Relaxed structures: P-3m1 NiTe2(0001) on P4/nmm Bi2OS2(001)

6 cells of NiTe2(0001) on 5 of Bi2OS2(001), with [11-20] along [100]; the film is strained by +2.6% and −1.2% in the plane and −0.8% along its normal. The learned potential PET-MAD placed the film on the substrate, for up to three pairs of terminations. DFT then relaxed up to 6 Å on each side of the interface, with the rest of the substrate held and the rest of the film rigid, and the same atoms of each slab alone.

The interface (40 Bi, 18 Ni, 20 O, 40 S and 36 Te atoms), relaxed in r2SCAN+rVV10:
154
Lattice="3.9508 0 0 0 19.7541 0 0 0 56" pbc="T T F"
S 0.004 1.98 7.424
S 0.004 5.93 7.424
S 0.004 9.881 7.424
S 0.004 13.832 7.424
S 0.004 17.783 7.424
Bi 1.967 0.002 7.768
Bi 1.967 3.952 7.768
Bi 1.967 7.903 7.768
Bi 1.967 11.854 7.768
Bi 1.967 15.805 7.768
S 1.976 0.002 10.253
S 1.976 3.952 10.253
S 1.976 7.903 10.253
S 1.976 11.854 10.253
S 1.976 15.805 10.253
Bi 0 1.975 11.588
Bi 0 5.926 11.588
Bi 0 9.877 11.588
Bi 0 13.828 11.588
Bi 0 17.779 11.588
O 0 0 12.842
O 1.975 1.975 12.842
O 0 3.951 12.842
O 1.975 5.926 12.842
O 0 7.902 12.842
O 1.975 9.877 12.842
O 0 11.852 12.842
O 1.975 13.828 12.842
O 0 15.803 12.842
O 1.975 17.779 12.842
Bi 1.975 0 14.097
Bi 1.975 3.951 14.097
Bi 1.975 7.902 14.097
Bi 1.975 11.852 14.097
Bi 1.975 15.803 14.097
S 0 1.975 15.449
S 0 5.926 15.449
S 0 9.877 15.449
S 0 13.828 15.449
S 0 17.779 15.449
Bi 0 1.975 17.953
Bi 0 5.926 17.953
Bi 0 9.877 17.953
Bi 0 13.828 17.953
Bi 0 17.779 17.953
S 1.975 0 18.314
S 1.975 3.951 18.314
S 1.975 7.902 18.314
S 1.975 11.852 18.314
S 1.975 15.803 18.314
S 0 1.975 21.291
S 0 5.926 21.291
S 0 9.877 21.291
S 0 13.828 21.291
S 0 17.779 21.291
Bi 1.975 0 21.653
Bi 1.975 3.951 21.653
Bi 1.975 7.902 21.653
Bi 1.975 11.852 21.653
Bi 1.975 15.803 21.653
S 1.975 0 24.156
S 1.975 3.951 24.156
S 1.975 7.902 24.156
S 1.975 11.852 24.156
S 1.975 15.803 24.156
Bi 0 1.975 25.508
Bi 0 5.926 25.508
Bi 0 9.877 25.508
Bi 0 13.828 25.508
Bi 0 17.779 25.508
O 0 0 26.763
O 1.975 1.975 26.763
O 0 3.951 26.763
O 1.975 5.926 26.763
O 0 7.902 26.763
O 1.975 9.877 26.763
O 0 11.852 26.763
O 1.975 13.828 26.763
O 0 15.803 26.763
O 1.975 17.779 26.763
Bi 1.975 0 28.017
Bi 1.975 3.951 28.017
Bi 1.975 7.902 28.017
Bi 1.975 11.852 28.017
Bi 1.975 15.803 28.017
S 0.001 5.933 29.345
S 3.95 9.877 29.337
S 0.003 13.822 29.332
S 3.95 17.778 29.344
S 0.001 1.98 29.354
Bi 3.938 1.98 31.839
Bi 3.945 5.94 31.834
Bi 3.941 9.882 31.829
Bi 3.944 13.819 31.824
Bi 3.943 17.771 31.83
S 1.973 -0.001 32.052
S 2.003 3.967 32.08
S 1.984 7.917 32.106
S 1.985 11.853 32.101
S 2.003 15.793 32.056
Te 3.058 6.727 35.434
Te 1.034 10.055 35.404
Te 3.045 13.38 35.416
Te 3.067 0.178 35.498
Te 1.011 3.434 35.486
Te 1.023 16.678 35.462
Ni 1.069 5.677 36.739
Ni 3.02 8.974 36.693
Ni 1.059 12.275 36.696
Ni 3.012 15.571 36.741
Ni 3.003 2.388 36.792
Ni 1.075 18.859 36.792
Te 3.041 4.614 38.033
Te 1.048 7.906 37.994
Te 3.03 11.188 37.984
Te 1.04 14.471 38.011
Te 1.029 1.31 38.066
Te 3.048 17.76 38.053
Te 3.028 0.299 40.671
Te 1.052 3.591 40.671
Te 3.028 6.884 40.671
Te 1.052 10.176 40.671
Te 3.028 13.468 40.671
Te 1.052 16.761 40.671
Ni 3.027 2.51 41.965
Ni 1.052 5.803 41.965
Ni 3.027 9.095 41.965
Ni 1.052 12.387 41.965
Ni 3.027 15.68 41.965
Ni 1.052 18.972 41.965
Te 1.054 1.428 43.255
Te 3.029 4.72 43.255
Te 1.054 8.012 43.255
Te 3.029 11.305 43.255
Te 1.054 14.597 43.255
Te 3.029 17.889 43.255
Te 3.018 0.389 45.965
Te 1.043 3.681 45.965
Te 3.018 6.974 45.965
Te 1.043 10.266 45.965
Te 3.018 13.559 45.965
Te 1.043 16.851 45.965
Ni 3.02 2.611 47.233
Ni 1.044 5.903 47.233
Ni 3.02 9.195 47.233
Ni 1.044 12.488 47.233
Ni 3.02 15.78 47.233
Ni 1.044 19.073 47.233
Te 1.045 1.541 48.544
Te 3.021 4.833 48.544
Te 1.045 8.126 48.544
Te 3.021 11.418 48.544
Te 1.045 14.711 48.544
Te 3.021 18.003 48.544

The strained slab of P-3m1 NiTe2(0001) alone (18 Ni and 36 Te atoms), relaxed in r2SCAN+rVV10:
54
Lattice="3.9508 0 0 0 19.7541 0 0 0 26.88" pbc="T T F"
Te 3.028 0.18 6.895
Te 1.052 3.472 6.895
Te 3.028 6.764 6.895
Te 1.052 10.057 6.895
Te 3.028 13.349 6.895
Te 1.052 16.641 6.895
Ni 3.028 2.394 8.198
Ni 1.052 5.687 8.198
Ni 3.028 8.979 8.198
Ni 1.052 12.271 8.198
Ni 3.028 15.564 8.198
Ni 1.052 18.856 8.198
Te 1.052 1.312 9.479
Te 3.028 4.604 9.479
Te 1.052 7.897 9.479
Te 3.028 11.189 9.479
Te 1.052 14.482 9.479
Te 3.028 17.774 9.479
Te 3.029 0.291 12.15
Te 1.054 3.583 12.15
Te 3.029 6.876 12.15
Te 1.054 10.168 12.15
Te 3.029 13.46 12.15
Te 1.054 16.753 12.15
Ni 3.029 2.502 13.444
Ni 1.053 5.795 13.444
Ni 3.029 9.087 13.444
Ni 1.053 12.379 13.444
Ni 3.029 15.672 13.444
Ni 1.053 18.964 13.444
Te 1.055 1.42 14.734
Te 3.03 4.712 14.734
Te 1.055 8.004 14.734
Te 3.03 11.297 14.734
Te 1.055 14.589 14.734
Te 3.03 17.881 14.734
Te 3.019 0.381 17.444
Te 1.044 3.673 17.444
Te 3.019 6.966 17.444
Te 1.044 10.258 17.444
Te 3.019 13.55 17.444
Te 1.044 16.843 17.444
Ni 3.021 2.603 18.712
Ni 1.046 5.895 18.712
Ni 3.021 9.188 18.712
Ni 1.046 12.48 18.712
Ni 3.021 15.772 18.712
Ni 1.046 19.065 18.712
Te 1.046 1.533 20.023
Te 3.022 4.825 20.023
Te 1.046 8.118 20.023
Te 3.022 11.41 20.023
Te 1.046 14.703 20.023
Te 3.022 17.995 20.023
